Relaxed surfaces of Zr5Ge4 (P41212)

Miller indices refer to the conventional cell with roughly a = 7.3 Å, c = 13.2 Å. A slab's termination, or an adsorbate's site, needn't be the most stable one. Unless it was free, the lattice is the bulk crystal's, which may come from another functional.

A (221) slab (80 Ge and 100 Zr atoms), relaxed in r2SCAN with the first 61 atoms held:
180
Lattice="10.2652 0 0 5.1326 26.8927 0 0 0 27.1976" pbc="T T F"
Zr 6.907 4.455 11.358
Zr 10.265 4.855 11.441
Ge 13.644 23.979 11.408
Zr 9.484 26.73 11.444
Zr 3.358 5.257 11.513
Ge 9.956 13.868 11.544
Zr 14.599 26.677 11.452
Ge 3.783 14.023 11.573
Zr 6.898 14.477 11.683
Zr 5.931 19.901 11.725
Ge 12.019 17.34 11.807
Zr 11.046 19.947 11.752
Ge 6.887 26.006 11.802
Ge 5.442 7.08 11.879
Ge 11.614 7.235 11.91
Zr 8.5 7.696 11.978
Ge 8.512 19.056 12.14
Zr 6.892 1.28 12.538
Ge 3.379 10.397 12.936
Zr 13.633 21.756 13.099
Ge 6.482 22.218 13.167
Ge 10.574 22.373 13.198
Ge 1.754 3.447 13.274
Zr 5.913 9.505 13.324
Ge 6.886 12.113 13.27
Zr 11.064 9.552 13.351
Zr 12.03 14.976 13.393
Ge 8.916 15.429 13.503
Ge 4.824 15.585 13.533
Zr 4.352 2.722 13.632
Zr 9.467 2.775 13.624
Zr 8.491 24.196 13.563
Zr 5.133 24.598 13.636
Ge 8.511 5.474 13.668
Zr 12.04 24.997 13.719
Zr 3.373 7.758 13.798
Ge 8.511 10.043 13.927
Zr 6.907 17.412 13.877
Zr 9.467 12.741 13.971
Zr 4.352 12.794 13.964
Zr 10.265 17.812 13.96
Zr 13.623 18.213 14.032
Ge 8.916 0.087 14.093
Ge 9.956 26.824 14.063
Zr 1.765 0.541 14.202
Zr 11.064 5.965 14.245
Ge 6.886 3.404 14.326
Zr 5.913 6.011 14.272
Ge 12.019 12.07 14.321
Ge 5.442 20.036 14.398
Ge 11.614 20.191 14.429
Zr 8.5 20.653 14.497
Ge 3.379 5.12 14.659
Zr 6.892 14.237 15.057
Ge 13.644 23.353 15.455
Zr 8.5 7.82 15.618
Ge 11.614 8.282 15.686
Ge 5.442 8.437 15.717
Ge 12.019 16.403 15.793
Zr 5.913 22.462 15.843
Ge 6.886 25.069 15.789
Zr 1.699 2.049 7.665
Ge 8.436 11.378 8.041
Ge 11.572 23.187 8.03
Ge 5.752 23.551 8.066
Ge 6.861 4.171 8.34
Zr 10.946 10.569 8.289
Ge 3.867 16.462 8.329
Zr 5.895 10.406 8.362
Ge 12.001 13.007 8.387
Ge 9.724 16.627 8.397
Zr 8.568 22.844 8.355
Zr 10.254 25.512 8.55
Ge 9.775 0.798 8.692
Zr 9.454 3.651 8.65
Zr 4.307 3.92 8.68
Zr 6.898 16.002 8.719
Ge 3.914 1.09 8.782
Ge 3.388 6.624 8.769
Zr 8.48 8.721 8.767
Zr 13.696 24.908 8.775
Zr 9.482 13.841 8.892
Zr 5.167 18.759 8.868
Ge 3.337 11.107 8.952
Zr 4.315 13.841 8.978
Zr 6.923 26.01 9.012
Zr 12.008 18.28 9.097
Ge 10.673 20.962 9.149
Zr 5.966 6.795 9.181
Zr 11.012 6.942 9.239
Ge 6.875 13.064 9.197
Ge 6.45 21.163 9.218
Zr 6.865 1.499 9.313
Ge 1.723 4.283 9.266
Zr 8.508 19.142 9.286
Zr 13.696 21.706 9.56
Ge 8.505 6.069 9.661
Zr 12.031 15.255 9.944
Ge 8.6 24.35 10.535
Zr 3.342 8.817 10.58
Ge 6.487 9.21 10.632
Ge 10.58 9.413 10.647
Ge 11.986 26.001 10.728
Zr 11.095 23.34 10.792
Zr 5.944 23.465 10.825
Zr 1.763 1.945 10.857
Ge 6.848 17.44 10.902
Ge 8.926 2.452 10.998
Ge 4.782 2.617 11.015
Zr 8.489 11.249 11.05
Zr 5.154 11.639 11.081
Zr 4.32 16.71 11.108
Zr 9.497 16.666 11.126
Ge 13.672 19.413 11.094
Zr 12.006 12.034 11.237
Zr 8.509 21.674 11.276
Zr 6.893 1.02 15.904
Zr 11.058 22.42 15.911
Ge 3.733 1.499 16.033
Zr 3.375 10.286 16.014
Ge 9.926 1.644 16.103
Ge 8.542 18.454 16.144
Zr 10.269 10.67 16.171
Zr 6.895 11.074 16.187
Zr 4.344 15.589 16.165
Zr 9.461 15.742 16.165
Zr 13.653 20.714 16.325
Zr 1.721 3.486 16.357
Zr 5.145 3.871 16.512
Ge 8.542 22.995 16.503
Zr 9.452 25.7 16.494
Zr 14.62 25.736 16.474
Zr 8.471 4.26 16.552
Ge 4.79 12.874 16.59
Ge 8.934 13.069 16.604
Ge 11.969 24.929 16.687
Zr 12.038 13.499 16.814
Ge 6.845 16.408 16.835
Zr 11.088 18.941 16.778
Zr 5.965 19.051 16.8
Ge 10.563 6.085 16.944
Ge 6.477 6.311 16.959
Zr 3.339 6.713 17.018
Ge 3.471 18.007 17.057
Zr 1.754 0.253 17.664
Ge 8.498 9.496 17.976
Zr 8.566 20.694 18.03
Zr 10.981 8.53 18.341
Ge 12.062 11.09 18.296
Zr 6.88 14.041 18.262
Zr 13.641 23.246 18.312
Ge 6.866 2.451 18.385
Zr 5.945 8.734 18.395
Ge 11.597 21.213 18.41
Ge 5.545 21.426 18.441
Zr 6.876 24.119 18.503
Zr 4.306 1.668 18.619
Ge 3.327 4.412 18.639
Zr 12.067 16.341 18.598
Zr 9.464 1.659 18.741
Zr 10.297 23.629 18.731
Zr 8.463 6.796 18.814
Ge 3.361 8.971 18.793
Ge 3.923 14.413 18.792
Ge 9.728 14.735 18.823
Zr 8.562 17.48 18.791
Zr 12.014 26.385 18.864
Zr 4.347 11.656 18.957
Zr 9.576 11.934 18.954
Zr 5.146 16.852 19.049
Ge 1.723 2.51 19.21
Zr 5.89 5.106 19.227
Ge 6.94 11.344 19.198
Zr 13.709 19.517 19.244
Ge 14.848 25.758 19.204
Zr 10.938 4.948 19.313
Ge 9.001 25.937 19.269
Ge 10.913 18.783 19.54
Ge 8.427 4.137 19.561
Ge 6.432 19.194 19.563

A (210) slab (64 Ge and 80 Zr atoms), relaxed in r2SCAN:
144
Lattice="13.1992 0 0 0 16.2307 0 0 0 28.9184" pbc="T T F"
Ge 9.144 12.6 7.54
Zr 6.6 13.48 7.961
Ge 4.369 14.947 8.308
Zr 9.877 9.786 8.543
Zr 8.191 6.913 8.644
Zr 11.564 12.336 8.608
Ge 5.735 5.815 8.774
Ge 0.851 11.216 8.846
Zr 9.442 15.172 8.813
Zr 10.282 4.4 8.999
Zr 4.851 8.381 9.025
Zr 1.837 13.805 9.051
Ge 8.909 1.871 9.245
Ge 11.006 7.254 9.152
Zr 6.231 0.514 9.306
Ge 5.413 11.081 9.281
Ge 0.833 0.24 9.46
Zr 0.438 6.051 9.49
Ge 2.126 8.176 9.477
Ge 4.369 2.707 9.583
Ge 12.169 14.717 9.709
Ge 7.466 9.271 9.752
Zr 11.516 1.157 10.11
Zr 8.143 11.907 10.08
Zr 7.066 3.845 10.255
Zr 12.724 9.164 10.331
Zr 1.732 2.629 10.479
Ge 12.434 3.697 10.47
Ge 7.569 14.468 10.517
Zr 3.316 16.167 10.537
Zr 4.997 13.406 10.591
Zr 3.725 5.41 10.684
Zr 2.869 10.743 10.727
Ge 10.741 11.101 10.813
Ge 9.008 5.794 10.918
Zr 6.588 7.035 11.248
Zr 13.176 12.439 11.258
Ge 4.149 8.309 11.63
Ge 2.418 13.707 11.634
Zr 8.286 0.62 11.708
Zr 9.476 8.696 11.724
Zr 9.93 3.279 11.788
Zr 11.611 5.993 11.82
Zr 10.293 14.097 11.825
Ge 1.115 4.895 12.006
Ge 5.703 15.735 11.969
Zr 4.959 2.082 12.175
Zr 6.205 10.176 12.249
Zr 1.602 7.514 12.279
Zr 0.382 15.592 12.285
Ge 5.565 4.713 12.649
Ge 10.984 0.74 12.684
Ge 0.858 10.136 12.65
Ge 8.847 11.582 12.693
Ge 2.249 1.394 12.826
Ge 4.346 12.189 12.901
Ge 7.495 2.835 13.067
Ge 12.123 8.243 13.129
Zr 12.822 2.745 13.374
Zr 7.003 13.564 13.37
Zr 8.199 5.456 13.467
Zr 11.502 10.864 13.455
Ge 7.644 8.039 13.735
Ge 12.323 13.436 13.72
Zr 3.673 15.123 13.804
Zr 4.983 6.992 13.882
Zr 3.29 9.689 13.92
Zr 1.69 12.369 13.925
Zr 2.936 4.263 14.001
Ge 9.01 15.495 14.006
Ge 10.8 4.65 14.077
Zr 6.604 0.555 14.419
Zr 0.004 5.937 14.5
Ge 4.2 1.843 14.842
Zr 9.536 2.23 14.917
Ge 2.411 7.228 14.912
Zr 8.29 10.354 14.993
Zr 9.89 13.034 14.998
Zr 11.583 15.731 15.036
Zr 10.273 7.6 15.114
Ge 5.723 9.287 15.199
Ge 1.044 14.684 15.184
Zr 1.6 1.036 15.451
Zr 6.223 3.747 15.545
Zr 0.404 9.159 15.549
Zr 4.902 11.859 15.464
Ge 5.523 14.48 15.79
Ge 0.895 3.658 15.851
Ge 10.945 10.534 16.017
Ge 8.848 5.098 16.093
Ge 4.385 5.752 16.235
Ge 2.247 11.141 16.226
Ge 12.165 1.779 16.269
Ge 7.458 12.587 16.268
Zr 6.982 7.131 16.634
Zr 8.202 15.209 16.639
Zr 11.558 4.41 16.744
Zr 12.805 12.546 16.67
Ge 7.714 1.597 16.912
Ge 12.303 6.988 16.95
Zr 5.012 0.499 17.099
Zr 3.331 3.213 17.131
Zr 3.693 8.626 17.093
Zr 1.686 5.872 17.21
Zr 2.876 14.027 17.195
Ge 9.017 9.016 17.285
Ge 10.749 14.414 17.288
Zr 6.576 10.284 17.661
Zr 13.188 15.688 17.671
Ge 2.408 0.698 18
Ge 4.141 11.622 18.106
Zr 10.324 1.083 18.234
Zr 9.469 11.98 18.191
Zr 11.597 9.317 18.327
Ge 5.834 2.796 18.448
Zr 8.331 3.863 18.439
Zr 9.916 6.556 18.381
Ge 0.97 8.255 18.402
Zr 6.125 13.559 18.587
Zr 0.466 2.647 18.664
Zr 4.916 5.335 18.808
Zr 1.543 10.816 18.838
Ge 5.569 8.006 19.21
Ge 0.867 13.452 19.166
Ge 10.969 3.785 19.336
Zr 7.038 0.441 19.428
Ge 8.726 14.547 19.442
Ge 7.432 6.253 19.459
Zr 12.831 5.978 19.612
Ge 12.013 11.642 19.637
Ge 2.31 4.621 19.673
Ge 4.406 15.469 19.767
Zr 3.682 2.092 19.919
Zr 8.437 8.917 19.867
Zr 11.45 14.342 19.894
Ge 12.335 0.678 20.145
Zr 2.842 7.551 20.105
Ge 7.451 11.507 20.073
Zr 4.964 10.387 20.31
Zr 1.591 15.81 20.274
Zr 3.277 12.937 20.375
Ge 10.969 7.776 20.61
Zr 0 9.243 20.957
Ge 2.544 10.123 21.379

A (213) slab (64 Ge and 80 Zr atoms), relaxed in r2SCAN with the first 64 atoms held:
144
Lattice="16.2307 0 0 -3.2461 16.4029 0 0 0 26.0831" pbc="T T F"
Zr 13.603 2.373 11.222
Zr 5.862 8.949 11.154
Ge 2.86 1.82 11.259
Zr -2.111 13.279 11.379
Ge 7.904 14.25 11.431
Zr 5.482 15.806 11.381
Ge 11.5 12.549 11.473
Zr 11.85 5.306 11.69
Zr 2.627 10.932 11.708
Zr 0.046 15.513 11.671
Ge 11.623 0.491 11.804
Zr 0.557 3.334 11.839
Ge 8.172 10.229 11.807
Zr 5.488 1.381 11.927
Ge 8.059 2.071 11.865
Ge 9.271 4.496 11.941
Ge 5.717 6.184 11.881
Zr 13.995 7.977 11.886
Zr 10.852 15.221 11.963
Zr 3.2 7.614 12.081
Zr 5.995 12.255 12.127
Ge 0.467 12.8 12.079
Ge 13.371 10.735 12.225
Zr 8.625 7.249 12.273
Zr 3.744 4.29 12.447
Ge 14.469 5.001 12.359
Ge 0.726 8.925 12.386
Zr 10.743 9.966 12.448
Zr 2.736 14.208 12.724
Ge 15.505 1.133 12.94
Zr 0.511 6.223 13.017
Ge -2.471 15.282 13.096
Zr 9.182 12.555 13.219
Zr 10.368 2.317 13.281
Ge 4.608 9.821 13.334
Ge 11.573 7.471 13.359
Zr 7.111 4.3 13.834
Zr -0.63 10.876 13.766
Ge 12.598 3.748 13.871
Zr 2.236 1.33 13.993
Zr 7.627 15.206 13.991
Ge 1.412 16.177 14.043
Ge 5.008 14.477 14.086
Zr 13.031 1.037 14.283
Zr 5.357 7.233 14.302
Zr 12.366 12.86 14.32
Ge 5.131 2.419 14.416
Ge 1.68 12.157 14.419
Zr 15.226 3.308 14.539
Ge 1.566 3.998 14.477
Zr 10.295 5.262 14.451
Ge -0.775 8.111 14.494
Zr 7.503 9.905 14.498
Zr 7.606 0.746 14.575
Ge 2.779 6.423 14.553
Zr 12.938 9.541 14.693
Zr -0.498 14.183 14.739
Ge 10.205 14.727 14.691
Ge 6.879 12.662 14.837
Zr 2.133 9.176 14.886
Ge 7.977 6.928 14.971
Ge 10.464 10.852 14.998
Zr 13.482 6.217 15.059
Zr 4.251 11.893 15.06
Zr -0.653 10.307 7.723
Zr 5.884 8.716 8.022
Zr 4.038 14.988 8.152
Ge 1.52 5.826 8.258
Ge 9.455 0.107 8.628
Zr 12.448 6.744 8.745
Ge -1.912 12.389 8.68
Ge 1.7 10.671 8.84
Zr 4.343 11.384 8.773
Zr 3.865 0.455 9.005
Ge 7.016 10.905 9.042
Zr 1.97 3.313 9.08
Zr 6.485 13.685 9.067
Zr 12.049 14.057 9.138
Ge -1.232 14.861 9.093
Zr 7.106 1.448 9.2
Ge 12.291 4.118 9.211
Ge 14.542 8.321 9.15
Ge 14.469 0.24 9.328
Ge 15.641 2.572 9.298
Zr 8.736 15.833 9.311
Ge 4.739 3.124 9.415
Zr 9.684 5.66 9.428
Zr 4.223 6.076 9.454
Ge 7.173 6.886 9.463
Ge 3.662 8.816 9.53
Zr 9.001 8.985 9.475
Zr 1.16 13.291 9.556
Zr 15.161 5.281 9.731
Zr 12.489 10.372 9.678
Zr 1.007 8.014 9.773
Zr 10.243 2.389 10.076
Zr 9.227 12.267 10.075
Ge 2.621 15.633 10.353
Zr 0.645 0.354 10.541
Zr 6.972 4.279 10.454
Ge 4.049 13.359 10.488
Zr -0.589 10.631 10.587
Ge 11.133 7.875 10.683
Ge 1.826 5.516 10.765
Zr 12.458 16.18 15.477
Ge 9.008 3.054 15.7
Zr 10.25 8.156 15.842
Ge 10.473 0.84 15.851
Zr 3.917 4.267 15.855
Ge -1.886 11.778 15.928
Zr 2.71 14.501 15.94
Ge 5.002 9.395 15.96
Zr 0.624 6.057 16.332
Zr 12.018 3.307 16.424
Zr 9.044 12.86 16.364
Ge -1.375 16.37 16.533
Zr 4.386 0.81 16.691
Ge 6.142 5.662 16.671
Zr 5.902 14.671 16.73
Ge 14.377 1.805 16.825
Zr 1.1 2.648 16.967
Zr 6.545 2.906 16.993
Ge 14.696 4.42 17.009
Zr -1.138 9.18 16.966
Zr 0.865 11.815 16.995
Zr 9.375 16.049 16.98
Zr 8.849 5.336 17.098
Ge 11.449 5.924 17.064
Ge 11.434 13.952 17.065
Ge 7.146 0.292 17.236
Zr 3.752 7.151 17.156
Zr 7.067 8.22 17.23
Ge 12.626 8.2 17.209
Ge 8.951 10.199 17.282
Zr 11.965 10.969 17.313
Zr 6.418 11.42 17.355
Ge 0.457 14.579 17.441
Ge 1.442 8.698 17.592
Zr -2.164 13.914 17.611
Ge 3.947 12.781 17.702
Ge 2.353 4.901 18.087
Zr 3.626 10.165 18.05
Ge 3.645 2.842 18.242
Ge -1.642 11.424 18.42

A (211) slab (64 Ge and 80 Zr atoms), relaxed in r2SCAN with the first 56 atoms held:
144
Lattice="15.0634 0 0 6.9954 14.6458 0 0 0 27.4153" pbc="T T F"
Zr 2.56 1.117 11.432
Ge 9.206 13.072 11.352
Ge 14.809 1.63 11.533
Ge 11.881 6.682 11.478
Ge 17.103 13.933 11.519
Zr 7.171 7.919 11.74
Zr 11.959 12.973 11.752
Ge 4.175 3.248 11.932
Ge 6.248 10.546 11.946
Zr 9.523 5.124 12.03
Zr 7.525 0.055 12.185
Zr 12.526 9.64 12.343
Zr 18.818 11.898 12.337
Zr 14.464 6.864 12.478
Zr 16.391 4.083 12.64
Zr 10.136 1.788 12.656
Zr 19.104 8.811 12.68
Zr 6.75 13.529 12.717
Ge 4.938 0.811 12.846
Ge 10.011 8.099 12.839
Zr 4.365 5.676 13.009
Zr 9.095 10.731 13.025
Zr 6.668 2.897 13.294
Ge 14.122 12.101 13.412
Ge 18.973 14.384 13.432
Ge 7.18 5.501 13.502
Ge 17.051 7.049 13.465
Zr 15.964 9.677 13.611
Ge 1.217 1.452 13.804
Zr 13.527 1.847 13.922
Ge 11.364 3.719 14.016
Ge 13.943 4.561 14.012
Zr 9.88 13.885 13.963
Ge 11.544 11.669 14.134
Zr 11.853 6.389 14.209
Ge 5.709 7.548 14.504
Zr 16.458 13.172 14.506
Ge 8.383 1.158 14.63
Zr 6.058 10.239 14.584
Ge 13.606 8.409 14.671
Ge 18.307 10.752 14.685
Zr 3.673 2.394 14.892
Zr 8.461 7.449 14.904
Ge 2.75 5.022 15.098
Ge 7.673 12.37 15.084
Zr 13.02 14.246 15.182
Zr 11.023 9.176 15.337
Zr 9.029 4.116 15.495
Zr 15.32 6.374 15.489
Zr 10.966 1.34 15.63
Zr 15.606 3.287 15.832
Zr 13.634 10.909 15.808
Zr 19.889 13.205 15.792
Zr 18.316 8.005 15.869
Ge 6.513 2.575 15.991
Ge 8.435 9.932 15.999
Ge 8.429 12.606 7.487
Zr 9.793 10.295 7.669
Zr 20.722 12.672 7.687
Ge 13.819 0.838 7.831
Ge 18.463 14.618 7.757
Zr 11.906 2.711 7.941
Ge 11.786 8.487 7.903
Ge 5.643 3.803 8.225
Zr 5.933 6.501 8.265
Ge 15.334 12.247 8.263
Ge 18.428 7.39 8.376
Zr 16.3 9.691 8.521
Zr 8.332 3.788 8.589
Ge 13.522 4.724 8.572
Ge 7.474 8.757 8.691
Ge 2.823 1.621 8.759
Zr 10.997 5.687 8.93
Zr 10.613 13.516 8.895
Zr 15.32 2.725 9.105
Zr 13.049 10.683 9.091
Zr 17.932 12.379 9.236
Zr 9.164 0.501 9.314
Zr 13.633 7.33 9.462
Ge 13.53 13.673 9.517
Zr 7.559 14.319 9.489
Zr 3.304 4.495 9.622
Zr 4.799 9.674 9.587
Ge 8.395 6.299 9.662
Zr 7.866 11.143 9.873
Zr 5.54 1.632 9.958
Zr 10.085 8.407 10.125
Ge 10.6 3.004 10.206
Ge 15.471 5.214 10.255
Ge 10.653 11.015 10.317
Ge 20.525 12.567 10.303
Zr 12.459 0.561 10.523
Ge 4.688 6.998 10.632
Zr 6.367 4.769 10.828
Zr 17.014 7.394 10.765
Ge 14.827 9.248 10.885
Ge 17.418 10.126 10.919
Ge 8.036 2.537 10.96
Zr 15.308 11.946 11.054
Zr 12.941 4.009 11.39
Zr 0.868 0.135 16.195
Zr 5.612 5.233 16.169
Ge 15.47 8.955 16.479
Zr 10.183 12.007 16.473
Ge 13.534 1.485 16.584
Zr 12.527 4.203 16.618
Ge 10.65 6.58 16.604
Ge 10.718 14.642 16.616
Ge 19.809 10.61 16.972
Zr 6.371 8.341 17.088
Zr 17.063 10.992 17.087
Ge 14.898 12.792 17.109
Ge 17.537 13.722 17.215
Ge 8.089 6.113 17.31
Zr 8.365 0.856 17.375
Zr 13.07 7.711 17.431
Ge 2.314 1.998 17.698
Ge 10.159 2.936 17.754
Zr 2.548 4.692 17.77
Zr 7.195 11.585 17.922
Ge 11.875 10.224 17.971
Ge 14.882 5.305 18.056
Zr 5.044 1.912 18.167
Zr 9.417 8.705 18.194
Ge 4.175 6.878 18.331
Zr 12.478 13.154 18.399
Zr 7.618 3.623 18.608
Zr 16.48 7.797 18.609
Ge 21.377 14.182 18.649
Zr 11.844 0.985 18.671
Zr 14.843 2.445 18.725
Zr 14.527 10.424 18.799
Zr 9.204 14.078 18.908
Ge 5.041 4.52 19.005
Zr 10.24 5.315 18.969
Zr 19.193 12.44 19.013
Ge 9.876 11.516 19.219
Zr 19.448 9.394 19.288
Ge 12.599 3.936 19.398
Ge 6.912 0.501 19.646
Zr 6.838 6.593 19.563
Zr 16.068 13.19 19.563
Ge 7.109 9.298 19.688
Ge 17.05 10.561 19.901

A (114) slab (64 Ge and 80 Zr atoms), relaxed in r2SCAN with the first 61 atoms held:
144
Lattice="10.2652 0 0 0 24.4073 0 0 0 26.31" pbc="T T F"
Zr 3.358 5.433 11.1
Zr 6.898 11.526 11.105
Ge 1.754 7.956 11.19
Zr 0.781 2.586 11.423
Zr 0 5.658 11.44
Zr 9.467 8.673 11.433
Ge 5.442 22.043 11.447
Zr 5.931 2.599 11.475
Zr 4.352 8.716 11.466
Ge 8.511 19.64 11.524
Ge 1.349 22.128 11.581
Ge 8.512 3.483 11.799
Zr 6.907 5.874 11.786
Zr 3.368 24.171 11.792
Zr 1.775 16.288 11.966
Ge 3.379 18.679 11.953
Zr 8.5 22.398 11.961
Ge 6.482 0.034 12.172
Ge 3.378 2.522 12.229
Ge 0.309 0.119 12.306
Zr 9.484 13.447 12.287
Zr 4.334 13.489 12.32
Zr 5.133 16.505 12.313
Zr 0.798 19.563 12.277
Zr 5.913 19.576 12.329
Zr 1.765 10.636 12.648
Ge 6.887 14.206 12.563
Zr 8.491 16.73 12.653
Ge 8.916 10.87 13.051
Ge 4.824 10.956 13.184
Ge 1.753 4.428 13.27
Ge 4.824 6.889 13.344
Zr 6.892 8.922 13.264
Ge 1.753 13.417 13.259
Zr 3.373 21.126 13.264
Ge 8.916 6.975 13.477
Zr 8.491 1.115 13.876
Zr 1.765 7.209 13.881
Ge 6.887 3.639 13.966
Zr 5.133 1.34 14.216
Zr 4.334 4.356 14.209
Zr 9.484 4.398 14.241
Ge 0.309 17.726 14.223
Zr 5.913 22.676 14.199
Ge 3.378 15.323 14.3
Zr 0.798 22.689 14.251
Ge 6.482 17.811 14.356
Zr 1.775 1.557 14.562
Zr 8.5 19.854 14.567
Ge 3.379 23.573 14.575
Zr 6.907 11.971 14.742
Ge 8.512 14.362 14.729
Zr 3.368 18.081 14.737
Ge 1.349 20.124 14.948
Ge 8.511 22.612 15.004
Zr 4.352 9.129 15.063
Zr 9.467 9.172 15.096
Zr 0 12.187 15.088
Zr 5.931 15.246 15.053
Zr 0.781 15.259 15.105
Ge 5.442 20.209 15.081
Zr 6.791 17.67 7.616
Ge 8.721 19.49 7.581
Ge 1.791 12.704 7.716
Zr 3.449 5.24 7.824
Ge 4.719 15.622 7.861
Ge 4.948 19.803 7.859
Ge 9.086 15.648 7.973
Ge 6.968 12.161 8.338
Zr 1.742 15.534 8.413
Ge 3.375 7.895 8.516
Zr 8.528 9.793 8.601
Zr 5.223 9.998 8.597
Zr 4.334 13.003 8.622
Zr 9.527 13.017 8.62
Ge 0.317 2.08 8.704
Ge 6.347 2.118 8.721
Zr 5.869 6.949 8.767
Zr 0.813 7.04 8.802
Ge 3.333 23.753 8.89
Ge 8.494 22.926 9.13
Zr 8.463 4.074 9.239
Ge 1.342 4.37 9.235
Zr 1.773 10.209 9.196
Zr 3.358 2.153 9.382
Ge 5.438 4.394 9.445
Zr 6.968 20.557 9.395
Zr 10.25 20.814 9.4
Zr 5.908 23.933 9.439
Ge 8.505 6.861 9.451
Zr 4.357 17.82 9.511
Zr 0.8 23.973 9.53
Zr 9.47 17.807 9.576
Ge 1.756 18.54 9.673
Zr 6.916 14.909 9.796
Zr 3.401 21.06 9.899
Zr 8.468 1.05 10.338
Ge 3.806 15.188 10.262
Ge 9.935 15.237 10.39
Ge 6.859 8.761 10.525
Zr 1.768 13.214 10.511
Ge 6.882 17.677 10.458
Ge 9.916 11.25 10.603
Ge 3.868 11.286 10.66
Ge 1.776 9.889 15.329
Zr 6.906 6.316 15.422
Zr 3.334 12.48 15.572
Ge 3.846 6.555 15.848
Ge 9.914 6.586 15.925
Zr 1.767 4.602 15.999
Ge 6.861 9.086 16.007
Ge 6.902 0.147 16.14
Ge 9.906 2.6 16.2
Zr 8.475 16.816 16.196
Ge 3.865 2.619 16.357
Zr 6.948 2.977 16.501
Zr 3.339 21.189 16.516
Zr 9.528 0.051 16.82
Zr 4.387 0.017 16.948
Ge 5.523 13.436 17.048
Zr 0.775 18.317 17.001
Zr 10.189 21.454 17.028
Zr 6.908 21.659 17.04
Ge 8.489 10.947 17.13
Zr 5.894 18.286 17.058
Ge 1.783 23.645 17.129
Zr 3.351 15.708 17.191
Zr 1.755 7.583 17.336
Ge 1.283 13.524 17.304
Zr 8.492 13.783 17.295
Ge 8.423 19.378 17.482
Ge 3.339 9.89 17.714
Zr 0.826 10.882 17.747
Ge 3.327 18.516 17.652
Zr 4.312 4.846 17.825
Zr 9.541 4.791 17.838
Zr 5.805 10.908 17.758
Ge 6.376 15.706 17.81
Ge 0.326 15.786 17.825
Zr 5.233 7.825 17.905
Zr 8.51 7.972 17.919
Zr 1.715 2.216 17.975
Ge 6.944 5.544 18.207
Ge 1.783 4.955 18.83
